Relaxed structures: I4/mmm TiAl3(001) on Cmcm Gd3NbO7(010)

4 cells of TiAl3(001) on 1 of Gd3NbO7(010), with [010] along [100]; the film is strained by −1.6% and −2.6% in the plane and +0.8% along its normal. The learned potential PET-MAD placed the film on the substrate, for up to three pairs of terminations. DFT then relaxed up to 6 Å on each side of the interface, with the rest of the substrate held and the rest of the film rigid, and the same atoms of each slab alone.

The interface (36 Al, 24 Gd, 8 Nb, 56 O and 12 Ti atoms), relaxed in r2SCAN+rVV10:
136
Lattice="7.4295 0 0 0 7.5122 0 0 0 50.4" pbc="T T F"
O 7.335 5.635 7.494
Gd 1.547 5.61 8.754
Gd 5.756 5.65 8.822
O 3.644 5.625 9.523
O 1.539 0.115 9.753
O 1.534 3.604 9.772
O 5.805 3.636 9.809
O 5.791 0.143 9.852
O 7.403 5.635 10.401
Nb 7.361 0.064 10.948
Nb 7.415 3.691 10.936
Gd 3.456 7.41 11.026
Gd 3.731 3.886 11.07
O 7.427 1.883 11.711
O 3.72 1.876 12.121
O 1.428 4.003 12.342
O 1.549 7.329 12.311
O 5.974 3.968 12.364
O 3.734 5.658 12.379
O 6.204 7.237 12.458
Gd 1.722 1.889 13.416
Gd 5.713 1.872 13.415
Gd 5.481 5.612 13.799
Gd 1.943 5.657 13.771
O 0 1.878 14.79
O 2.255 0.239 14.919
O 5.174 0.239 14.919
O 2.255 3.517 14.919
O 5.174 3.517 14.919
O 0 5.634 14.858
O 3.715 5.634 15.526
Gd 0 0 16.224
Nb 3.715 0 16.224
Gd 0 3.756 16.224
Nb 3.715 3.756 16.224
O 3.715 1.878 16.921
O 2.255 3.995 17.528
O 5.174 3.995 17.528
O 2.255 7.274 17.528
O 5.174 7.274 17.528
O 0 1.878 17.59
O 0 5.634 17.657
Gd 1.99 1.878 18.668
Gd 5.439 1.878 18.668
Gd 1.725 5.634 19.051
Gd 5.705 5.634 19.051
O 3.715 1.878 20.062
O 3.715 5.634 20.129
O 1.46 0.239 20.191
O 5.97 0.239 20.191
O 1.46 3.517 20.191
O 5.97 3.517 20.191
O 0 5.634 20.797
Nb 0 0 21.495
Gd 3.715 0 21.495
Nb 0 3.756 21.495
Gd 3.715 3.756 21.495
O 0 1.878 22.193
O 1.46 3.995 22.799
O 5.97 3.995 22.799
O 1.46 7.274 22.799
O 5.97 7.274 22.799
O 3.715 1.878 22.861
O 3.715 5.634 22.928
Gd 1.765 1.898 23.93
Gd 5.664 1.857 23.929
Gd 5.422 5.614 24.348
Gd 2.007 5.652 24.349
O 7.429 1.879 25.331
O 5.219 0.199 25.442
O 2.391 0.274 25.405
O 5.029 3.48 25.393
O 2.212 3.555 25.438
O 0 5.635 25.569
O 3.715 5.632 26.132
Gd 7.227 0.109 26.664
Gd 0.197 3.649 26.668
Nb 3.754 3.786 26.866
Nb 3.674 7.472 26.87
O 3.715 1.874 27.482
O 2.12 3.843 28.006
O 5.285 3.91 28.003
O 2.159 7.349 28.025
O 5.306 7.421 28.015
O 0.001 1.881 28.096
Gd 1.955 1.843 29.077
Gd 5.475 1.909 29.079
O 3.711 2.102 30.364
Ti 3.711 1.969 32.146
Al 1.834 0.072 32.287
Al 5.588 0.072 32.284
Al 1.817 3.851 32.302
Al 5.605 3.851 32.306
Ti 7.425 5.723 32.257
Ti 7.426 1.952 32.379
Ti 3.711 5.716 32.359
Al 3.711 0.059 34.437
Al 7.425 0.08 34.428
Al 1.84 1.957 34.432
Al 5.582 1.957 34.432
Al 7.426 3.837 34.432
Al 3.711 3.86 34.434
Al 1.854 5.719 34.434
Al 5.568 5.719 34.434
Ti 1.856 0.078 36.605
Ti 5.566 0.078 36.605
Al 3.711 1.957 36.559
Al 7.426 1.958 36.615
Ti 1.857 3.838 36.605
Ti 5.565 3.838 36.605
Al 3.711 5.715 36.62
Al 7.426 5.715 36.593
Al 3.71 0.08 38.758
Al 7.425 0.08 38.758
Al 1.854 1.959 38.764
Al 5.569 1.959 38.764
Al 3.71 3.836 38.758
Al 7.425 3.836 38.758
Al 1.854 5.715 38.764
Al 5.569 5.715 38.764
Al 1.854 0.08 40.875
Al 5.569 0.08 40.875
Ti 3.713 1.958 40.923
Ti 7.427 1.958 40.923
Al 1.854 3.836 40.875
Al 5.569 3.836 40.875
Ti 3.713 5.714 40.923
Ti 7.427 5.714 40.923
Al 3.71 0.082 43.002
Al 7.425 0.082 43.002
Al 1.851 1.961 43.002
Al 5.566 1.961 43.002
Al 3.71 3.838 43.002
Al 7.425 3.838 43.002
Al 1.851 5.717 43.002
Al 5.566 5.717 43.002

The strained slab of I4/mmm TiAl3(001) alone (36 Al and 12 Ti atoms), relaxed in r2SCAN+rVV10:
48
Lattice="7.4295 0 0 0 7.5122 0 0 0 24" pbc="T T F"
Al 1.822 0.049 6.547
Al 5.533 0.049 6.547
Al 1.818 3.805 6.547
Al 5.537 3.805 6.547
Ti 3.677 1.929 6.71
Ti 7.392 1.925 6.71
Ti 3.677 5.681 6.71
Ti 7.392 5.685 6.71
Al 3.677 0.049 8.792
Al 7.392 0.049 8.789
Al 1.82 1.927 8.796
Al 5.535 1.927 8.796
Al 3.677 3.805 8.789
Al 7.392 3.805 8.792
Al 1.82 5.683 8.796
Al 5.535 5.683 8.796
Ti 1.82 0.049 10.986
Ti 5.534 0.049 10.986
Al 3.677 1.928 10.957
Al 7.392 1.926 10.957
Ti 1.82 3.805 10.986
Ti 5.535 3.805 10.986
Al 3.677 5.682 10.957
Al 7.392 5.684 10.957
Al 3.676 0.049 13.127
Al 7.391 0.049 13.127
Al 1.82 1.927 13.133
Al 5.535 1.927 13.133
Al 3.676 3.805 13.127
Al 7.391 3.805 13.127
Al 1.82 5.684 13.133
Al 5.535 5.684 13.133
Al 1.82 0.049 15.244
Al 5.535 0.049 15.244
Al 1.82 3.805 15.244
Al 5.535 3.805 15.244
Ti 3.679 1.926 15.292
Ti 7.394 1.926 15.292
Ti 3.679 5.682 15.292
Ti 7.394 5.682 15.292
Al 3.677 0.051 17.371
Al 7.391 0.051 17.371
Al 1.818 1.929 17.371
Al 5.533 1.929 17.371
Al 3.677 3.807 17.371
Al 7.391 3.807 17.371
Al 1.818 5.686 17.371
Al 5.533 5.686 17.371

The interface (36 Al, 24 Gd, 8 Nb, 56 O and 12 Ti atoms), relaxed in r2SCAN+rVV10:
136
Lattice="7.4295 0 0 0 7.5122 0 0 0 50.4" pbc="T T F"
O 7.335 5.635 7.566
Gd 1.547 5.61 8.826
Gd 5.756 5.65 8.894
O 3.644 5.625 9.595
O 1.539 0.115 9.825
O 1.534 3.604 9.845
O 5.791 0.143 9.924
O 5.805 3.636 9.882
O 7.403 5.635 10.473
Nb 7.361 0.064 11.02
Nb 7.415 3.691 11.008
Gd 3.731 3.886 11.142
Gd 3.456 7.41 11.098
O 7.427 1.883 11.784
O 3.72 1.876 12.194
O 1.428 4.003 12.414
O 5.974 3.968 12.436
O 1.549 7.329 12.384
O 3.734 5.658 12.451
O 6.204 7.237 12.531
Gd 1.722 1.889 13.489
Gd 5.713 1.872 13.488
Gd 1.943 5.657 13.843
Gd 5.481 5.612 13.871
O 0 1.878 14.863
O 0 5.634 14.93
O 2.255 0.239 14.992
O 5.174 0.239 14.992
O 2.255 3.517 14.992
O 5.174 3.517 14.992
O 3.715 5.634 15.598
Gd 0 0 16.296
Nb 3.715 0 16.296
Gd 0 3.756 16.296
Nb 3.715 3.756 16.296
O 3.715 1.878 16.994
O 2.255 3.995 17.6
O 5.174 3.995 17.6
O 2.255 7.274 17.6
O 5.174 7.274 17.6
O 0 1.878 17.662
O 0 5.634 17.729
Gd 1.99 1.878 18.74
Gd 5.439 1.878 18.74
Gd 1.725 5.634 19.123
Gd 5.705 5.634 19.123
O 3.715 1.878 20.134
O 3.715 5.634 20.202
O 1.46 0.239 20.263
O 5.97 0.239 20.263
O 1.46 3.517 20.263
O 5.97 3.517 20.263
O 0 5.634 20.87
Nb 0 0 21.567
Gd 3.715 0 21.567
Nb 0 3.756 21.567
Gd 3.715 3.756 21.567
O 0 1.878 22.265
O 3.715 1.878 22.933
O 1.46 3.995 22.872
O 5.97 3.995 22.872
O 1.46 7.274 22.872
O 5.97 7.274 22.872
O 3.715 5.634 23.001
Gd 1.764 1.857 24
Gd 5.665 1.9 24.003
Gd 2.006 5.615 24.417
Gd 5.425 5.652 24.419
O 0.002 1.884 25.407
O 2.206 0.199 25.513
O 5.036 0.276 25.473
O 2.413 3.478 25.457
O 5.224 3.558 25.515
O 0.001 5.633 25.65
O 3.714 5.635 26.193
Gd 0.203 0.113 26.741
Gd 7.226 3.648 26.752
Nb 3.676 3.793 26.932
Nb 3.753 7.472 26.939
O 3.714 1.878 27.544
O 5.302 3.848 28.085
O 2.146 3.912 28.072
O 5.263 7.348 28.095
O 2.126 7.421 28.085
O 7.425 1.875 28.182
Gd 5.447 1.844 29.145
Gd 1.976 1.913 29.141
O 3.711 1.889 30.5
Al 0.006 1.884 32.086
Al 3.716 1.882 32.239
Al 3.721 5.64 32.243
Al 1.808 3.808 32.3
Al 5.626 3.801 32.301
Al 7.428 5.638 32.346
Al 1.808 7.471 32.3
Al 5.628 7.477 32.302
Ti 3.717 0.009 34.271
Al 1.846 1.883 34.328
Al 5.589 1.882 34.33
Ti 3.718 3.756 34.271
Ti 0.003 0.011 34.358
Ti 0.002 3.754 34.358
Al 1.855 5.639 34.403
Al 5.579 5.639 34.403
Al 1.863 0.006 36.481
Al 5.572 0.005 36.481
Al 0.003 1.883 36.473
Al 3.717 1.883 36.471
Al 1.863 3.76 36.481
Al 5.572 3.76 36.481
Al 0.003 5.639 36.503
Al 3.717 5.639 36.482
Ti 1.86 1.883 38.62
Ti 5.575 1.883 38.62
Ti 1.86 5.639 38.62
Ti 5.575 5.639 38.62
Al 0.002 0.004 38.679
Al 3.717 0.004 38.679
Al 0.002 3.76 38.679
Al 3.717 3.76 38.679
Al 1.86 0.005 40.831
Al 5.574 0.005 40.831
Al 0.002 1.883 40.827
Al 3.716 1.883 40.827
Al 1.86 3.761 40.831
Al 5.574 3.761 40.831
Al 0.002 5.639 40.827
Al 3.716 5.639 40.827
Ti 0.001 0.002 42.909
Ti 3.716 0.002 42.909
Ti 0.001 3.758 42.909
Ti 3.716 3.758 42.909
Al 1.859 1.88 42.991
Al 5.574 1.88 42.991
Al 1.859 5.636 42.991
Al 5.574 5.636 42.991

The strained slab of I4/mmm TiAl3(001) alone (36 Al and 12 Ti atoms), relaxed in r2SCAN+rVV10:
48
Lattice="7.4295 0 0 0 7.5122 0 0 0 24" pbc="T T F"
Al 5.598 0.376 6.59
Al 0.405 1.876 6.596
Al 3.361 1.876 6.597
Al 5.598 3.376 6.59
Al 1.884 4.132 6.59
Al 4.12 5.633 6.596
Al 7.076 5.633 6.597
Al 1.884 7.132 6.589
Ti 0.026 3.755 8.653
Ti 3.74 3.755 8.653
Ti 0.025 7.511 8.653
Ti 3.74 7.511 8.653
Al 5.598 1.877 8.847
Al 1.883 5.633 8.847
Al 1.883 1.877 8.86
Al 5.598 5.633 8.86
Al 1.883 0.007 10.862
Al 0.017 1.877 10.867
Al 3.751 1.877 10.867
Al 1.883 3.746 10.862
Al 5.598 3.763 10.862
Al 0.036 5.633 10.867
Al 3.731 5.633 10.867
Al 5.598 7.502 10.862
Ti 1.884 1.877 12.994
Ti 5.599 1.877 12.994
Ti 1.884 5.633 12.994
Ti 5.599 5.633 12.994
Al 0.026 3.755 13.053
Al 3.741 3.755 13.053
Al 0.026 7.511 13.053
Al 3.741 7.511 13.053
Al 0.025 1.877 15.201
Al 3.74 1.877 15.201
Al 1.883 3.755 15.204
Al 5.598 3.755 15.204
Al 0.025 5.633 15.201
Al 3.74 5.633 15.201
Al 1.883 7.511 15.204
Al 5.598 7.511 15.204
Ti 0.025 3.752 17.283
Ti 3.74 3.752 17.283
Ti 0.025 7.508 17.283
Ti 3.74 7.508 17.283
Al 1.883 1.874 17.365
Al 5.597 1.874 17.365
Al 1.883 5.63 17.365
Al 5.597 5.63 17.365
